Relaxed structures: Fm-3m Cu(111) on Pm-3m MgAu(111)

13 cells of Cu(111) on 4 of MgAu(111), with [4-1-3] along [10-1]; the film is strained by +1.1% and +1.1% in the plane and −0.7% along its normal. The learned potential PET-MAD placed the film on the substrate, for up to three pairs of terminations. DFT then relaxed up to 6 Å on each side of the interface, with the rest of the substrate held and the rest of the film rigid, and the same atoms of each slab alone.

The interface (Au28Cu78Mg28), relaxed in r2SCAN+rVV10:
134
Lattice="9.2018 0 0 -4.6009 7.969 0 0 0 38.4" pbc="T T F"
Mg -0.001 2.656 7.185
Mg 4.6 2.656 7.185
Mg -2.301 6.64 7.185
Mg 2.3 6.64 7.185
Au 2.303 1.327 8.048
Au 6.903 1.327 8.048
Au 0.002 5.312 8.048
Au 4.603 5.312 8.048
Mg -0.001 0 8.936
Mg 4.6 0 8.936
Mg -2.301 3.984 8.936
Mg 2.3 3.984 8.936
Au -0.002 2.655 9.977
Au 4.599 2.655 9.977
Au -2.302 6.639 9.977
Au 2.299 6.639 9.977
Mg 2.301 1.327 10.858
Mg 6.902 1.327 10.858
Mg 0.001 5.312 10.858
Mg 4.602 5.312 10.858
Au 2.299 3.983 11.79
Au 6.9 3.983 11.79
Au -0.001 7.968 11.79
Au 4.6 7.968 11.79
Mg 0 2.656 12.75
Mg 4.601 2.656 12.75
Mg -2.3 6.641 12.75
Mg 2.3 6.641 12.75
Au 2.3 1.328 13.69
Au 6.901 1.328 13.69
Au 0 5.313 13.69
Au 4.601 5.313 13.69
Mg 4.606 0 14.607
Mg -2.29 3.983 14.6
Mg -4.594 7.958 14.601
Mg 2.307 3.984 14.686
Au 0.031 2.635 15.618
Au 4.623 2.661 15.619
Au -2.27 6.622 15.58
Au 2.309 6.623 15.63
Mg 6.907 1.327 16.387
Mg 2.274 1.331 16.457
Mg 0.03 5.335 16.46
Mg 4.616 5.285 16.455
Au -2.253 3.935 17.346
Au 4.501 7.952 17.345
Au 4.611 0.111 17.355
Au 2.287 3.998 17.607
Mg -2.306 6.667 18.511
Mg 0.219 2.324 18.703
Mg 4.759 3.061 18.716
Mg 1.864 6.614 18.722
Au 6.868 1.349 19.017
Au 2.756 1.335 19.093
Au -0.287 4.921 19.09
Au 4.379 5.765 19.086
Cu 2.291 3.986 20.839
Cu 5.816 0.299 21.134
Cu 8.312 0.933 21.131
Cu 6.529 2.784 21.14
Cu -1.984 5.233 21.081
Cu -3.712 7.076 21.079
Cu -1.25 7.655 21.078
Cu 1.498 1.579 21.223
Cu 4.065 2.144 21.192
Cu -0.208 3.39 21.192
Cu 4.763 4.53 21.217
Cu 0.586 5.877 21.216
Cu 3.005 6.456 21.197
Cu 1.946 0.097 23.153
Cu 4.41 0.692 23.17
Cu 6.893 1.327 23.173
Cu 0.146 1.943 23.202
Cu 2.641 2.578 23.16
Cu 5.135 3.149 23.199
Cu -1.619 3.799 23.173
Cu 0.907 4.38 23.156
Cu 3.331 4.991 23.159
Cu 5.83 5.622 23.154
Cu -0.9 6.231 23.15
Cu 1.597 6.858 23.202
Cu 4.087 7.467 23.17
Cu 0.556 0.513 25.207
Cu 3.025 1.13 25.192
Cu 5.502 1.731 25.205
Cu -1.229 2.358 25.207
Cu 1.257 2.962 25.203
Cu 3.732 3.579 25.203
Cu 6.209 4.196 25.211
Cu -0.508 4.807 25.186
Cu 1.967 5.416 25.206
Cu 4.437 6.027 25.19
Cu -2.282 6.638 25.189
Cu 0.188 7.251 25.209
Cu 2.682 7.87 25.204
Cu 5.879 0.317 27.237
Cu 8.356 0.93 27.237
Cu 1.632 1.543 27.237
Cu 4.109 2.156 27.237
Cu 6.587 2.769 27.237
Cu -0.138 3.382 27.237
Cu 2.34 3.995 27.237
Cu 4.817 4.608 27.237
Cu -1.907 5.221 27.237
Cu 0.57 5.834 27.237
Cu 3.047 6.447 27.237
Cu -3.677 7.06 27.237
Cu -1.2 7.673 27.237
Cu 1.99 0.106 29.255
Cu 4.468 0.719 29.255
Cu 6.945 1.332 29.255
Cu 0.221 1.945 29.255
Cu 2.698 2.558 29.255
Cu 5.175 3.171 29.255
Cu -1.549 3.784 29.255
Cu 0.928 4.397 29.255
Cu 3.406 5.01 29.255
Cu 5.883 5.623 29.255
Cu -0.841 6.236 29.255
Cu 1.636 6.849 29.255
Cu 4.114 7.462 29.255
Cu 0.575 0.515 31.266
Cu 3.052 1.128 31.266
Cu 5.529 1.741 31.266
Cu -1.195 2.354 31.266
Cu 1.282 2.967 31.266
Cu 3.76 3.58 31.266
Cu 6.237 4.193 31.266
Cu -0.487 4.806 31.266
Cu 1.99 5.419 31.266
Cu 4.468 6.032 31.266
Cu -2.257 6.645 31.266
Cu 0.221 7.258 31.266
Cu 2.698 7.871 31.266

The strained slab of Fm-3m Cu(111) alone (Cu78), relaxed in r2SCAN+rVV10:
78
Lattice="9.2018 0 0 -4.6009 7.969 0 0 0 24" pbc="T T F"
Cu 5.844 0.31 6.964
Cu 8.321 0.923 6.964
Cu 1.597 1.536 6.964
Cu 4.074 2.149 6.964
Cu 6.552 2.762 6.964
Cu -0.172 3.375 6.964
Cu 2.305 3.988 6.964
Cu 4.782 4.601 6.964
Cu -1.942 5.214 6.964
Cu 0.535 5.827 6.964
Cu 3.013 6.44 6.964
Cu -3.712 7.053 6.964
Cu -1.234 7.666 6.964
Cu 1.95 0.106 8.973
Cu 4.428 0.72 8.973
Cu 6.905 1.332 8.973
Cu 0.181 1.945 8.973
Cu 2.658 2.558 8.973
Cu 5.136 3.171 8.973
Cu -1.589 3.784 8.973
Cu 0.889 4.397 8.973
Cu 3.366 5.01 8.973
Cu 5.843 5.623 8.973
Cu -0.881 6.236 8.973
Cu 1.597 6.849 8.973
Cu 4.074 7.463 8.973
Cu 0.534 0.517 10.989
Cu 3.011 1.13 10.989
Cu 5.488 1.743 10.989
Cu -1.236 2.356 10.989
Cu 1.241 2.969 10.989
Cu 3.719 3.582 10.989
Cu 6.196 4.195 10.989
Cu -0.528 4.808 10.989
Cu 1.949 5.421 10.989
Cu 4.427 6.034 10.989
Cu -2.298 6.647 10.989
Cu 0.18 7.26 10.989
Cu 2.657 7.873 10.989
Cu 5.842 0.316 13.007
Cu 8.319 0.929 13.007
Cu 1.595 1.542 13.007
Cu 4.072 2.155 13.007
Cu 6.55 2.768 13.007
Cu -0.174 3.381 13.007
Cu 2.303 3.994 13.007
Cu 4.78 4.607 13.007
Cu -1.944 5.22 13.007
Cu 0.533 5.833 13.007
Cu 3.011 6.446 13.007
Cu -3.714 7.059 13.007
Cu -1.236 7.672 13.007
Cu 1.954 0.104 15.025
Cu 4.431 0.717 15.025
Cu 6.908 1.33 15.025
Cu 0.184 1.943 15.025
Cu 2.661 2.556 15.025
Cu 5.139 3.169 15.025
Cu -1.586 3.782 15.025
Cu 0.892 4.395 15.025
Cu 3.369 5.008 15.025
Cu 5.847 5.621 15.025
Cu -0.878 6.234 15.025
Cu 1.6 6.847 15.025
Cu 4.077 7.46 15.025
Cu 0.538 0.514 17.036
Cu 3.015 1.127 17.036
Cu 5.493 1.74 17.036
Cu -1.232 2.353 17.036
Cu 1.246 2.966 17.036
Cu 3.723 3.579 17.036
Cu 6.201 4.192 17.036
Cu -0.524 4.805 17.036
Cu 1.954 5.418 17.036
Cu 4.431 6.031 17.036
Cu -2.293 6.644 17.036
Cu 0.184 7.257 17.036
Cu 2.662 7.87 17.036

The interface (Au28Cu78Mg28), relaxed in r2SCAN+rVV10:
134
Lattice="9.2018 0 0 -4.6009 7.969 0 0 0 38.4" pbc="T T F"
Au 2.302 1.326 7.3
Au 6.903 1.326 7.3
Au 0.001 5.311 7.3
Au 4.602 5.311 7.3
Mg 0.001 -0.001 7.916
Mg 4.602 -0.001 7.916
Mg -2.299 3.984 7.916
Mg 2.302 3.984 7.916
Au 0.001 2.657 8.773
Au 4.601 2.657 8.773
Au -2.3 6.641 8.773
Au 2.301 6.641 8.773
Mg 2.301 1.328 9.905
Mg 6.902 1.328 9.905
Mg 0 5.313 9.905
Mg 4.601 5.313 9.905
Au 0 -0.001 10.781
Au 4.601 -0.001 10.781
Au -2.3 3.984 10.781
Au 2.301 3.984 10.781
Mg 0.001 2.656 11.679
Mg 4.602 2.656 11.679
Mg -2.3 6.641 11.679
Mg 2.301 6.641 11.679
Au 2.3 1.328 12.653
Au 6.901 1.328 12.653
Au 0 5.313 12.653
Au 4.601 5.313 12.653
Mg 0 0 13.592
Mg 4.601 0 13.592
Mg -2.3 3.985 13.592
Mg 2.3 3.985 13.592
Au -0.026 2.667 14.526
Au 4.594 2.681 14.555
Au -2.33 6.638 14.556
Au 2.281 6.65 14.579
Mg 2.292 1.342 15.467
Mg 6.873 1.323 15.539
Mg -0.029 5.332 15.537
Mg 4.571 5.33 15.585
Au -0.008 0.034 16.31
Au 4.566 0.014 16.333
Au 2.257 4.003 16.302
Au 6.866 3.977 16.305
Mg -0.032 2.667 17.32
Mg 4.591 2.689 17.368
Mg -2.332 6.591 17.37
Mg 2.318 6.64 17.403
Au 2.235 1.237 18.255
Au 6.873 1.41 18.475
Au 0.094 5.335 18.463
Au 4.585 5.247 18.721
Mg 4.577 0.058 18.998
Mg 2.28 3.843 18.965
Mg -2.216 4.036 18.974
Mg 4.551 7.95 18.983
Cu -2.596 7.12 20.843
Cu 6.949 0.306 20.905
Cu 2.736 1.59 20.878
Cu 5.22 2.168 20.859
Cu 1.605 5.857 20.852
Cu -1.517 2.712 21.026
Cu -0.847 5.245 20.969
Cu 0.9 3.419 21.064
Cu 3.485 4.033 21.105
Cu 5.861 4.676 21.102
Cu 4.111 6.466 21.053
Cu 0.283 1.001 21.184
Cu -0.142 7.659 21.315
Cu 3.807 2.542 23.012
Cu 6.246 3.195 23.035
Cu 2.017 4.431 23.041
Cu -2.218 5.678 23.03
Cu 2.677 6.865 23.003
Cu 2.995 0.153 23.082
Cu 5.587 0.775 23.081
Cu 8.014 1.334 23.079
Cu 1.331 2.004 23.094
Cu -0.496 3.786 23.054
Cu 4.486 5.04 23.122
Cu 0.257 6.187 23.107
Cu -4.007 7.457 23.065
Cu 1.659 0.541 25.104
Cu 4.152 1.141 25.085
Cu 6.634 1.772 25.098
Cu -0.097 2.37 25.095
Cu 2.408 2.994 25.086
Cu 4.864 3.591 25.087
Cu -1.867 4.222 25.083
Cu 0.619 4.801 25.097
Cu 3.079 5.446 25.092
Cu 5.582 6.052 25.1
Cu -1.153 6.669 25.09
Cu 1.323 7.281 25.089
Cu 3.793 7.878 25.084
Cu 7.002 0.338 27.126
Cu 0.278 0.951 27.126
Cu 2.756 1.564 27.126
Cu 5.233 2.177 27.126
Cu -1.491 2.79 27.126
Cu 0.986 3.403 27.126
Cu 3.463 4.016 27.126
Cu 5.941 4.629 27.126
Cu -0.784 5.242 27.126
Cu 1.694 5.855 27.126
Cu 4.171 6.468 27.126
Cu -2.553 7.081 27.126
Cu -0.076 7.694 27.126
Cu 3.114 0.126 29.145
Cu 5.591 0.739 29.145
Cu 8.069 1.352 29.145
Cu 1.344 1.965 29.145
Cu 3.822 2.578 29.145
Cu 6.299 3.191 29.145
Cu -0.425 3.804 29.145
Cu 2.052 4.417 29.145
Cu 4.529 5.03 29.145
Cu -2.195 5.643 29.145
Cu 0.283 6.256 29.145
Cu 2.76 6.869 29.145
Cu -3.964 7.482 29.145
Cu 1.698 0.536 31.155
Cu 4.176 1.149 31.155
Cu 6.653 1.762 31.155
Cu -0.071 2.375 31.155
Cu 2.406 2.988 31.155
Cu 4.884 3.601 31.155
Cu -1.841 4.214 31.155
Cu 0.637 4.827 31.155
Cu 3.114 5.44 31.155
Cu 5.591 6.053 31.155
Cu -1.133 6.666 31.155
Cu 1.344 7.279 31.155
Cu 3.822 7.892 31.155
